Relaxed structures from a DFT study of interstitial H near the interface of amorphous HfO2 on amorphous InGa3Zn2O8

They can include metastable forms and reference structures, such as a clean host or a free molecule. Learned potentials proposed many of the starting structures, and made any amorphous part.

A periodic cell (Ga30HHf40In10O160Zn20, charge +1), relaxed in r2SCAN:
261
Lattice="11 0 0 0 11 0 0 0 25.96" pbc="T T T"
O 6.27 8.391 0.01
Ga 0.864 4.841 0.189
O 0.624 1.329 0.381
Ga 1.803 9.359 0.551
O 4.51 5.734 0.741
O 4.282 10.982 0.669
O 0.485 8.092 0.851
O 3.435 8.45 0.914
Zn 4.768 1.884 0.974
O 10.271 5.835 0.951
In 9.736 2.431 1.087
O 7.695 9.954 1.318
Zn 7.281 0.841 1.714
O 1.824 5.51 1.678
O 7.172 5.85 1.707
Zn 7.069 7.961 1.776
In 9.788 9.796 1.815
O 1.053 10.373 1.948
Ga 1.406 1.293 2.122
O 6.209 2.615 2.141
Zn 5.692 4.57 2.065
Ga 4.496 9.763 2.094
O 3.159 2.027 2.177
Ga 0.503 6.776 2.272
O 9.01 7.771 2.34
O 0.594 3.033 2.383
O 9.339 0.849 2.464
Ga 8.89 5.612 2.521
In 3.464 6.759 2.454
O 8.91 3.723 2.555
Zn 2.619 3.839 2.699
O 5.224 8.068 2.864
O 5.774 0.047 2.995
O 1.711 7.847 3.168
O 4.228 4.893 3.386
O 3.352 10.158 3.494
Zn 7.543 2.88 3.6
O 10.583 5.801 3.565
Zn 4.064 1.012 3.685
Ga 1.512 9.659 3.727
Ga 0.148 4.068 3.878
O 10.303 9.63 3.986
O 1.167 0.759 4.066
O 8.165 6.04 4.292
In 10.075 0.787 4.484
In 9.048 7.941 4.485
Ga 6.735 10.633 4.484
O 1.882 4.255 4.581
Ga 5.439 7.861 4.715
O 7.086 8.868 4.718
O 8.013 0.956 4.936
O 3.472 6.896 4.887
O 10.229 2.955 5.027
O 6.624 3.542 5.106
Ga 3.45 5.044 5.166
O 3.702 1.96 5.262
Ga 7.212 5.183 5.556
O 1.621 9.336 5.598
O 5.871 6.41 5.727
O 5.879 0.219 6.016
In 1.902 1.266 5.984
Zn 5.069 2.911 6.146
Ga 2.75 8.031 6.114
O 4.564 8.692 6.372
O 9.73 7.893 6.453
O 10.786 0.32 6.551
Zn 10.99 9.323 6.641
Ga 7.456 1.137 6.748
Ga 10.424 3.389 6.792
O 4.044 4.503 6.857
Ga 4.715 10.388 7.125
O 1.041 2.644 7.307
O 10.503 5.133 7.293
O 7.913 5.198 7.292
O 3.01 0.045 7.39
Zn 5.643 7.221 7.415
O 6.314 2.344 7.564
O 9.069 2.309 7.571
Ga 9.102 6.617 7.616
O 2.012 7.428 7.691
O 8.263 10.772 7.807
Ga 9.908 0.617 8.194
Zn 0.922 5.872 8.217
O 7.393 7.67 8.213
In 7.68 3.602 8.688
O 0.355 9.821 8.661
O 5.683 10.466 8.705
Ga 4.197 4.651 8.774
O 4.536 6.661 8.898
Ga 7.436 9.429 8.856
Ga 2.15 10.334 8.856
Zn 1.772 2.632 8.992
Zn 5.436 1.583 9.149
O 3.789 2.815 9.188
O 10.184 6.905 9.21
Ga 2.828 7.369 9.414
O 2.362 5.435 9.542
O 3.415 9.171 9.535
O 5.987 4.614 9.561
O 1.994 0.746 9.99
O 9.916 1.014 10.024
Ga 10.702 8.67 10.011
O 7.119 2.04 10.13
O 8.93 9.367 10.149
In 6.339 6.611 10.177
O 8.862 4.153 10.437
O 6.426 8.799 10.444
O 1.337 7.805 10.582
Ga 4.841 9.781 10.582
Ga 9.56 5.861 10.681
O 1.204 3.141 10.758
O 4.843 0.712 10.899
Ga 8.323 0.936 11.002
Zn 0.485 0.402 11.108
In 3.193 2.094 11.248
O 8.154 6.858 11.184
Ga 1.86 4.87 11.374
H 5.565 0.782 11.544
Zn 7.315 3.498 11.604
O 3.561 4.103 11.656
O 10.988 5.291 11.673
Ga 7.935 8.821 11.677
O 0.08 9.576 11.835
O 5.121 6.708 11.876
In 10.339 3.119 12.06
O 7.496 10.746 12.159
O 4.553 9.411 12.341
O 8.431 2.084 12.492
Ga 4.766 5.089 12.538
Ga 1.144 8.023 12.48
O 0.051 1.248 12.794
O 2.112 6.31 12.801
O 2.901 0.971 12.947
O 6.236 4.097 12.976
Zn 5.712 8.089 13.193
O 1.277 3.668 13.359
O 10.601 7.387 13.389
O 7.622 8.3 13.376
Zn 10.429 10.392 13.472
Zn 3.477 10.2 13.628
O 9.705 4.201 13.805
Hf 0.264 5.502 13.878
O 2.128 8.622 14.021
Hf 7.421 0.793 14.109
Hf 1.591 1.888 14.148
O 4.313 5.258 14.373
Zn 8.95 7.476 14.532
O 5.736 2.014 14.704
Hf 3.191 6.938 14.71
O 8.957 10.677 14.697
O 4.926 7.969 14.951
O 0.572 10.815 15.038
Hf 5.73 4.008 15.061
O 8.476 2.132 15.338
O 6.147 10.609 15.269
O 1.673 5.683 15.362
O 3.054 2.451 15.509
O 3.309 10.579 15.515
O 7.323 5.056 15.586
O 10.08 5.952 15.606
O 0.414 2.189 15.784
Hf 9.131 4.094 15.811
Hf 9.951 0.853 16.111
Hf 4.609 0.983 16.125
O 7.968 7.895 16.143
Hf 1.572 9.465 16.172
Hf 6.177 8.857 16.437
O 2.72 7.695 16.592
O 0.003 8.111 16.693
O 5.402 3.934 17.034
O 10.961 4.126 17.054
Hf 0.687 6.205 17.085
Hf 1.839 3 17.169
O 5.481 7.178 17.537
O 10.137 10.383 17.49
O 5.957 1.202 17.613
O 8.44 4.27 17.717
Hf 9.143 8.493 17.743
Hf 6.851 5.622 17.812
O 9.522 1.831 17.881
O 3.501 1.869 17.895
O 4.946 9.71 17.919
O 7.501 9.697 17.9
O 2.148 10.119 17.891
O 2.189 4.839 18.013
Hf 3.691 8.078 18.442
O 1.048 1.801 18.576
O 8.238 6.849 18.677
Hf 5.281 2.835 18.812
Hf 10.06 3.648 18.904
O 10.75 5.771 18.904
O 1.66 7.52 18.979
Hf 6.413 10.937 19.224
Hf 10.071 0.417 19.256
Hf 2.678 0.508 19.333
O 6.077 4.766 19.422
O 10.139 8.443 19.542
O 3.843 6.459 19.677
O 6.924 2.091 19.796
Hf 1.782 5.628 19.928
O 4.634 0.932 19.994
O 3.257 9.423 20.089
O 8.363 10.804 20.12
O 0.775 10.79 20.179
O 0.728 3.909 20.324
O 8.856 4.528 20.265
O 4.185 3.44 20.434
O 9.859 2.083 20.457
Hf 9.462 6.503 20.45
Hf 0.969 8.774 20.517
O 6.137 9.743 20.928
O 2.364 1.607 21.138
Hf 4.744 5.321 21.185
Hf 7.617 3.253 21.286
O 0.41 6.792 21.268
O 8.052 7.686 21.317
Hf 0.557 2.293 21.531
O 2.661 5.591 21.749
Hf 8.098 9.629 21.812
Hf 4.368 9.043 21.868
O 10.266 9.468 21.933
Hf 4.212 2.009 22.007
O 6.642 4.899 21.983
O 5.292 7.178 22.02
O 2.283 8.437 22.149
O 6.229 2.137 22.502
O 9.14 5.722 22.48
O 4.227 10.961 22.523
O 8.709 2.803 22.933
O 4.242 3.97 22.902
Hf 7.235 6.677 22.95
O 0.483 3.475 23.127
Hf 1.629 6.761 23.081
O 0.426 0.933 23.228
O 7.179 8.712 23.484
O 8.663 10.762 23.49
Hf 10.657 10.151 23.741
Hf 9.663 4.369 23.862
O 3.172 1.715 24.023
O 0.333 8.205 23.975
O 4.267 8.918 24.017
Hf 7.106 2.199 24.404
O 3.095 6.351 24.411
O 0.308 5.788 24.514
O 5.787 5.959 24.469
Hf 3.925 10.858 24.559
O 6.067 0.311 24.693
Hf 1.27 2.171 24.666
O 8.457 6.613 24.743
Hf 4.138 4.474 24.787
O 8.027 3.94 25.04
O 1.919 10.3 24.956
Hf 7.489 9.949 25.147
O 5.425 3.002 25.403
Hf 10.185 7.353 25.394
Hf 4.625 7.451 25.356
O 10.67 3.492 25.524
O 2.328 3.815 25.48
O 9.593 9.416 25.501
Zn 7.203 5.486 25.805
O 8.204 1.29 25.892

A periodic cell (Ga30HHf40In10O160Zn20, charge +1), relaxed in r2SCAN:
261
Lattice="11 0 0 0 11 0 0 0 25.96" pbc="T T T"
O 6.277 8.39 0.006
Ga 0.863 4.837 0.193
O 0.619 1.32 0.374
Ga 1.806 9.35 0.549
O 4.509 5.73 0.738
O 4.281 10.976 0.666
O 0.497 8.075 0.845
O 3.438 8.445 0.912
Zn 4.768 1.878 0.976
O 10.272 5.828 0.953
In 9.731 2.425 1.083
O 7.699 9.947 1.321
Zn 7.282 0.836 1.714
O 1.824 5.501 1.683
O 7.173 5.846 1.706
Zn 7.074 7.957 1.773
In 9.79 9.795 1.817
O 1.05 10.364 1.944
Ga 1.403 1.285 2.116
O 6.215 2.608 2.142
Zn 5.697 4.561 2.061
Ga 4.497 9.757 2.09
O 3.156 2.015 2.17
Ga 0.504 6.77 2.275
O 9.019 7.765 2.334
O 0.589 3.023 2.378
O 9.339 0.846 2.464
Ga 8.892 5.604 2.518
In 3.464 6.748 2.455
O 8.911 3.715 2.559
Zn 2.616 3.826 2.692
O 5.225 8.059 2.854
O 5.775 0.041 2.983
O 1.713 7.845 3.163
O 4.23 4.869 3.373
O 3.354 10.153 3.49
Zn 7.542 2.876 3.607
O 10.586 5.795 3.568
Zn 4.065 1.005 3.683
Ga 1.515 9.656 3.727
Ga 0.145 4.058 3.875
O 10.303 9.625 3.986
O 1.174 0.754 4.063
O 8.166 6.033 4.286
In 10.082 0.784 4.485
In 9.049 7.934 4.479
Ga 6.744 10.628 4.468
O 1.88 4.225 4.581
Ga 5.444 7.856 4.701
O 7.091 8.863 4.704
O 8.025 0.94 4.942
O 3.465 6.86 4.868
O 10.235 2.951 5.037
O 6.635 3.526 5.125
O 3.706 1.975 5.247
Ga 3.455 5.01 5.152
Ga 7.213 5.178 5.551
O 1.616 9.309 5.59
O 5.879 6.411 5.718
O 5.874 0.219 5.985
In 1.905 1.298 5.981
Ga 2.737 7.994 6.092
Zn 5.081 2.881 6.168
O 4.55 8.676 6.329
O 10.802 0.322 6.542
O 9.72 7.89 6.451
Zn 10.987 9.319 6.627
Ga 7.462 1.102 6.755
Ga 10.424 3.375 6.805
O 4.055 4.49 6.839
Ga 4.706 10.372 7.083
O 1.044 2.648 7.332
O 10.495 5.117 7.332
O 7.917 5.195 7.285
O 3.01 0.044 7.363
Zn 5.632 7.235 7.395
O 6.314 2.294 7.585
O 9.078 2.289 7.58
Ga 9.108 6.613 7.617
O 2 7.391 7.67
O 8.291 10.751 7.822
Ga 9.936 0.6 8.199
Zn 0.947 5.824 8.219
O 7.386 7.649 8.237
O 0.344 9.838 8.647
O 5.717 10.373 8.622
In 7.678 3.598 8.671
Ga 4.189 4.633 8.753
Ga 7.402 9.423 8.846
Ga 2.155 10.346 8.838
O 4.516 6.653 8.864
Zn 1.777 2.628 9.028
Zn 5.477 1.505 9.182
O 3.788 2.814 9.151
O 10.171 6.937 9.215
Ga 2.809 7.365 9.397
O 5.978 4.604 9.531
O 3.411 9.156 9.479
O 2.366 5.428 9.566
O 2.001 0.748 9.98
O 9.934 0.977 10.044
Ga 10.718 8.709 10.019
O 7.157 2.09 10.125
In 6.294 6.591 10.121
O 8.91 9.38 10.206
O 8.893 4.123 10.423
O 6.411 8.789 10.471
Ga 9.608 5.817 10.632
O 1.333 7.83 10.571
Ga 4.792 9.801 10.588
O 4.911 0.638 10.831
O 1.21 3.12 10.792
Ga 8.328 0.977 10.977
Zn 0.541 0.463 11.154
In 3.376 2.011 11.19
O 8.135 6.725 11.162
Ga 1.898 4.823 11.422
Zn 7.367 3.502 11.634
Ga 7.971 8.554 11.581
H 6.217 0.286 11.732
O 3.606 4.056 11.66
O 0.009 5.301 11.672
O 0.106 9.62 11.825
O 5.213 6.66 11.898
O 7.106 0.017 12.136
In 10.391 3.118 12.068
O 4.409 9.303 12.31
O 8.537 2.051 12.49
Ga 4.827 5.039 12.531
Ga 1.164 8.058 12.466
O 2.118 6.351 12.788
O 0.156 1.276 12.873
O 2.978 1.029 12.961
O 6.261 4.014 13.033
Zn 5.706 8.127 13.168
O 1.339 3.778 13.349
O 10.57 7.434 13.337
O 7.636 8.431 13.318
Zn 10.428 10.425 13.458
Zn 3.466 10.228 13.613
O 9.735 4.205 13.804
Hf 0.243 5.561 13.862
O 2.108 8.634 14.037
Hf 1.724 2.03 14.125
Hf 7.363 0.916 14.153
O 4.291 5.271 14.339
Zn 8.983 7.619 14.518
O 8.892 10.76 14.615
Hf 3.187 6.958 14.685
O 5.721 2.044 14.817
O 4.936 7.982 14.935
Hf 5.636 4.026 15.131
O 0.409 10.636 15.107
O 8.494 2.194 15.349
O 1.654 5.729 15.339
O 6.125 10.638 15.28
O 3.151 2.574 15.534
O 3.223 10.658 15.483
O 7.244 5.091 15.613
O 10.057 6 15.589
O 0.562 2.051 15.789
Hf 9.074 4.173 15.792
Hf 9.953 0.85 16.081
O 7.986 7.987 16.101
Hf 4.597 0.951 16.187
Hf 1.571 9.444 16.173
Hf 6.159 8.878 16.432
O 2.734 7.688 16.591
O 10.995 8.111 16.742
O 10.946 4.098 16.985
O 5.371 3.985 17.106
Hf 0.672 6.202 17.073
Hf 1.847 2.986 17.187
O 10.014 10.402 17.501
O 5.974 1.221 17.645
O 5.488 7.209 17.558
O 8.425 4.286 17.713
Hf 9.12 8.5 17.761
O 4.868 9.771 17.827
O 3.493 1.842 17.907
O 9.553 1.852 17.862
Hf 6.819 5.619 17.85
O 2.103 10.128 17.904
O 2.165 4.838 18.003
O 7.431 9.652 17.959
Hf 3.682 8.088 18.44
O 1.045 1.813 18.619
O 8.225 6.848 18.672
Hf 5.275 2.834 18.849
Hf 10.058 3.656 18.881
O 10.742 5.76 18.882
O 1.664 7.521 18.985
Hf 10.078 0.445 19.249
Hf 6.426 10.958 19.254
Hf 2.67 0.495 19.352
O 6.085 4.753 19.475
O 10.133 8.431 19.551
O 3.845 6.452 19.671
O 6.926 2.092 19.82
Hf 1.786 5.632 19.925
O 4.633 0.939 20.01
O 3.273 9.429 20.084
O 8.375 10.815 20.127
O 8.851 4.531 20.249
O 0.764 10.787 20.191
O 0.721 3.923 20.325
O 4.159 3.444 20.444
Hf 9.461 6.497 20.447
O 9.843 2.104 20.456
Hf 0.954 8.772 20.518
O 6.141 9.747 20.939
O 2.356 1.603 21.153
Hf 4.74 5.322 21.201
Hf 7.627 3.264 21.296
O 0.409 6.785 21.262
O 8.053 7.681 21.315
Hf 0.55 2.307 21.526
O 2.66 5.594 21.749
Hf 8.111 9.626 21.814
Hf 4.369 9.043 21.872
O 10.269 9.457 21.942
Hf 4.204 2.011 22.02
O 6.64 4.898 22.007
O 5.293 7.18 22.021
O 2.283 8.435 22.141
O 6.224 2.143 22.507
O 9.142 5.71 22.468
O 4.222 10.96 22.526
O 8.706 2.808 22.945
O 4.237 3.973 22.911
Hf 7.241 6.674 22.95
O 0.476 3.479 23.128
Hf 1.63 6.759 23.081
O 0.422 0.935 23.226
O 7.198 8.707 23.49
O 8.669 10.761 23.491
Hf 10.664 10.151 23.746
Hf 9.655 4.378 23.877
O 3.17 1.712 24.028
O 0.334 8.2 23.975
O 4.27 8.916 24.016
Hf 7.103 2.196 24.405
O 3.097 6.353 24.41
O 0.311 5.785 24.518
O 5.79 5.96 24.471
Hf 3.921 10.855 24.561
O 6.065 0.307 24.69
Hf 1.264 2.172 24.662
O 8.474 6.575 24.734
Hf 4.135 4.474 24.797
O 1.915 10.291 24.952
O 8.03 3.923 25.065
Hf 7.494 9.954 25.149
O 5.423 2.999 25.407
Hf 10.188 7.351 25.396
Hf 4.63 7.451 25.356
O 10.671 3.488 25.526
O 2.326 3.813 25.483
O 9.597 9.41 25.504
Zn 7.199 5.477 25.806
O 8.202 1.271 25.889

A periodic cell (Ga30HHf40In10O160Zn20, charge +1), relaxed in r2SCAN:
261
Lattice="11 0 0 0 11 0 0 0 25.96" pbc="T T T"
O 6.283 8.388 0.003
Ga 0.858 4.846 0.191
O 0.613 1.321 0.373
Ga 1.802 9.349 0.546
O 4.505 5.733 0.73
O 4.279 10.978 0.664
O 0.523 8.047 0.822
O 3.438 8.447 0.909
Zn 4.756 1.88 0.979
O 10.259 5.829 0.953
In 9.722 2.424 1.081
O 7.68 9.954 1.329
Zn 7.265 0.841 1.72
O 1.815 5.5 1.684
O 7.165 5.85 1.706
Zn 7.07 7.957 1.776
In 9.772 9.805 1.823
O 1.024 10.357 1.935
Ga 1.387 1.28 2.122
O 6.206 2.603 2.137
Zn 5.694 4.56 2.065
Ga 4.49 9.758 2.09
O 3.142 2.01 2.175
Ga 0.489 6.766 2.273
O 9.021 7.772 2.329
O 0.574 3.016 2.381
In 3.451 6.754 2.447
O 9.323 0.85 2.472
O 8.89 3.71 2.546
Ga 8.883 5.596 2.514
Zn 2.603 3.825 2.681
O 5.221 8.059 2.849
O 5.756 0.04 2.999
O 1.69 7.842 3.168
O 4.221 4.873 3.36
O 3.328 10.146 3.474
Zn 7.542 2.858 3.606
O 10.572 5.785 3.565
Zn 4.035 0.994 3.691
Ga 1.488 9.652 3.722
Ga 0.136 4.049 3.88
O 10.296 9.621 3.988
O 1.156 0.741 4.069
O 8.153 6.027 4.278
In 10.068 0.774 4.496
In 9.05 7.923 4.48
Ga 6.732 10.619 4.477
O 1.873 4.235 4.562
Ga 5.443 7.845 4.693
O 7.09 8.854 4.7
O 3.457 6.872 4.853
O 8.011 0.929 4.955
O 10.194 2.942 5.018
O 6.597 3.517 5.096
Ga 3.441 5.024 5.133
O 3.68 1.913 5.284
Ga 7.198 5.157 5.535
O 1.62 9.334 5.595
O 5.878 6.402 5.713
O 5.874 0.196 6.01
In 1.893 1.198 6.019
Zn 5.054 2.876 6.146
Ga 2.741 8.01 6.084
O 4.552 8.665 6.312
O 9.732 7.863 6.449
O 10.784 0.293 6.567
Zn 0 9.29 6.658
Ga 7.448 1.073 6.772
Ga 10.403 3.348 6.786
O 4.053 4.505 6.807
Ga 4.724 10.339 7.11
O 7.942 5.125 7.25
O 1.025 2.623 7.291
O 10.518 5.097 7.278
Zn 5.648 7.237 7.389
O 3.032 10.993 7.425
O 6.294 2.287 7.574
O 9.061 2.26 7.587
Ga 9.117 6.556 7.589
O 2.01 7.416 7.673
O 8.276 10.707 7.818
Ga 9.902 0.57 8.221
Zn 0.939 5.843 8.193
O 7.418 7.562 8.219
O 5.737 10.168 8.625
In 7.667 3.576 8.675
Ga 4.155 4.673 8.716
O 0.368 9.791 8.661
Ga 7.461 9.327 8.834
O 4.513 6.675 8.854
Ga 2.171 10.344 8.917
Zn 1.702 2.665 9.004
O 3.692 2.898 9.122
Zn 5.348 1.694 9.156
O 10.195 6.852 9.191
Ga 2.811 7.37 9.407
O 5.956 4.607 9.498
O 2.358 5.447 9.55
O 3.372 9.149 9.661
O 1.837 0.79 9.946
Ga 10.743 8.633 9.998
O 9.786 0.913 10.068
In 6.269 6.576 10.143
O 7.055 2.111 10.153
O 8.962 9.246 10.167
O 8.909 4.055 10.423
O 6.493 8.734 10.486
Ga 4.91 9.861 10.497
O 4.675 0.675 10.574
Ga 9.613 5.755 10.612
O 1.317 7.761 10.59
O 1.17 3.145 10.783
Ga 8.175 0.963 11.014
Zn 0.407 0.401 11.126
In 3.233 2.002 11.193
O 8.128 6.632 11.156
Ga 1.876 4.835 11.384
Zn 7.325 3.515 11.633
Ga 8.057 8.469 11.587
O 3.563 4.039 11.676
O 0.002 5.295 11.694
O 0.085 9.569 11.845
O 5.101 6.711 11.893
In 10.344 3.101 12.09
H 6.304 10.436 12.251
O 7.239 10.859 12.263
O 4.943 9.651 12.378
O 8.427 2.043 12.522
Ga 4.753 5.065 12.534
Ga 1.168 8.029 12.473
O 0.053 1.246 12.832
O 2.129 6.297 12.8
O 2.9 0.939 12.937
O 6.26 4.136 13.007
Zn 5.79 8.066 13.189
O 7.726 8.302 13.325
O 1.281 3.668 13.395
O 10.646 7.412 13.412
Zn 10.418 10.376 13.484
Zn 3.602 10.218 13.587
O 9.703 4.215 13.814
Hf 0.282 5.506 13.876
O 2.245 8.656 13.924
Hf 1.626 1.88 14.145
Hf 7.399 0.906 14.192
O 4.302 5.27 14.37
Zn 9.019 7.521 14.57
Hf 3.214 6.962 14.692
O 8.941 10.742 14.69
O 5.735 2.073 14.779
O 4.973 7.978 14.927
O 0.552 10.779 15.046
Hf 5.718 4.063 15.098
O 6.147 10.652 15.303
O 8.497 2.192 15.385
O 1.684 5.732 15.36
O 3.08 2.472 15.519
O 3.323 10.6 15.488
O 7.31 5.119 15.618
O 10.088 5.992 15.607
O 0.475 2.146 15.811
Hf 9.121 4.156 15.821
Hf 9.966 0.867 16.119
O 7.987 7.972 16.124
Hf 4.596 1.003 16.16
Hf 1.619 9.492 16.166
Hf 6.181 8.891 16.448
O 2.759 7.732 16.575
O 0.024 8.144 16.698
O 10.961 4.138 17.027
O 5.398 3.981 17.068
Hf 0.695 6.234 17.085
Hf 1.848 3.014 17.172
O 5.494 7.206 17.546
O 10.104 10.409 17.509
O 5.962 1.228 17.636
O 8.438 4.287 17.728
Hf 6.848 5.638 17.842
Hf 9.15 8.521 17.751
O 3.505 1.888 17.909
O 9.538 1.851 17.894
O 4.929 9.742 17.913
O 7.485 9.7 17.934
O 2.133 10.18 17.879
O 2.188 4.862 18.008
Hf 3.704 8.088 18.448
O 1.054 1.847 18.607
O 8.246 6.87 18.671
Hf 5.285 2.856 18.834
Hf 10.072 3.664 18.901
O 10.755 5.785 18.894
O 1.67 7.536 18.964
Hf 6.415 10.96 19.246
Hf 10.069 0.441 19.274
Hf 2.673 0.536 19.351
O 6.083 4.779 19.455
O 10.148 8.456 19.545
O 3.852 6.472 19.684
O 6.926 2.105 19.814
Hf 1.789 5.646 19.927
O 4.632 0.951 20.01
O 3.251 9.437 20.084
O 8.364 10.824 20.136
O 0.778 10.804 20.181
O 0.726 3.939 20.334
O 8.858 4.542 20.256
O 4.177 3.456 20.443
Hf 9.471 6.513 20.448
O 9.853 2.109 20.474
Hf 0.976 8.79 20.517
O 6.139 9.757 20.944
O 2.359 1.629 21.154
Hf 4.746 5.331 21.204
Hf 7.633 3.268 21.296
O 0.419 6.808 21.259
O 8.059 7.695 21.314
Hf 0.554 2.325 21.544
O 2.662 5.605 21.751
Hf 8.108 9.636 21.82
Hf 4.366 9.053 21.871
O 10.272 9.487 21.934
Hf 4.211 2.022 22.018
O 6.646 4.905 21.999
O 5.3 7.191 22.023
O 2.284 8.447 22.152
O 6.229 2.148 22.506
O 9.152 5.724 22.463
O 4.215 10.969 22.523
O 4.242 3.982 22.91
Hf 7.247 6.681 22.947
O 8.706 2.823 22.953
O 0.475 3.497 23.14
Hf 1.627 6.768 23.084
O 0.426 0.946 23.229
O 7.214 8.707 23.5
O 8.67 10.771 23.499
Hf 10.662 10.162 23.748
Hf 9.644 4.398 23.89
O 3.167 1.722 24.03
O 0.314 8.206 23.963
O 4.277 8.925 24.014
Hf 7.101 2.198 24.408
O 3.097 6.362 24.407
O 0.312 5.796 24.522
O 5.792 5.963 24.466
Hf 3.917 10.863 24.559
O 6.059 0.311 24.684
Hf 1.262 2.183 24.669
O 8.481 6.545 24.729
Hf 4.134 4.48 24.799
O 1.912 10.29 24.949
O 8.027 3.916 25.082
Hf 7.49 9.965 25.157
O 5.418 3.001 25.407
Hf 10.183 7.36 25.398
Hf 4.633 7.456 25.351
O 10.668 3.494 25.53
O 2.325 3.82 25.488
O 9.595 9.414 25.516
Zn 7.189 5.475 25.808
O 8.196 1.261 25.888
